Relaxed crystal structures

Rb3NiO2 (P42/mnm), relaxed in r2SCAN:
{"group": "P4_2/mnm", "cell": {"a": 6.292, "c": 7.273}, "sites": [["Rb", "2a", 0, 0, 0], ["Rb", "4d", 0, 0.5, 0.25], ["Ni", "2b", 0, 0, 0.5], ["O", "4f", 0.3028, 0.3028, 0]]}

Rb3NiO4 (I-42m), relaxed in r2SCAN:
{"group": "I-42m", "cell": {"a": 6.824, "c": 7.192}, "sites": [["Ni", "2a", 0, 0, 0], ["Rb", "2b", 0, 0, 0.5], ["Rb", "4d", 0, 0.5, 0.25], ["O", "8i", 0.1508, 0.1508, 0.1392]]}

Cs2NiO3 (Cmcm), relaxed in r2SCAN:
{"group": "Cmcm", "cell": {"a": 12.633, "b": 6.936, "c": 6.001}, "sites": [["Cs", "8g", 0.1509, 0.2874, 0.25], ["Ni", "4c", 0, 0.8489, 0.25], ["O", "4a", 0, 0, 0], ["O", "8g", 0.1108, 0.7089, 0.25]]}

CsRbNiO3 (Ama2), relaxed in r2SCAN:
{"group": "Ama2", "cell": {"a": 5.91, "b": 6.59, "c": 12.865}, "sites": [["Cs", "4b", 0.25, 0.2626, 0.149], ["Rb", "4b", 0.25, 0.2657, 0.8504], ["Ni", "4b", 0.25, 0.8278, -0.0049], ["O", "4a", 0, 0, 0.9871], ["O", "4b", 0.25, 0.7293, 0.1202], ["O", "4b", 0.25, 0.6875, 0.8818]]}

Rb3NiO3 (Amm2), relaxed in r2SCAN:
{"group": "Amm2", "cell": {"a": 3.759, "b": 11.54, "c": 6.709}, "sites": [["Ni", "2a", 0, 0, 0], ["O", "2a", 0, 0, 0.258], ["O", "4d", 0, 0.1302, 0.8549], ["Rb", "2b", 0.5, 0, 0.6023], ["Rb", "4e", 0.5, 0.2005, 0.1817]]}
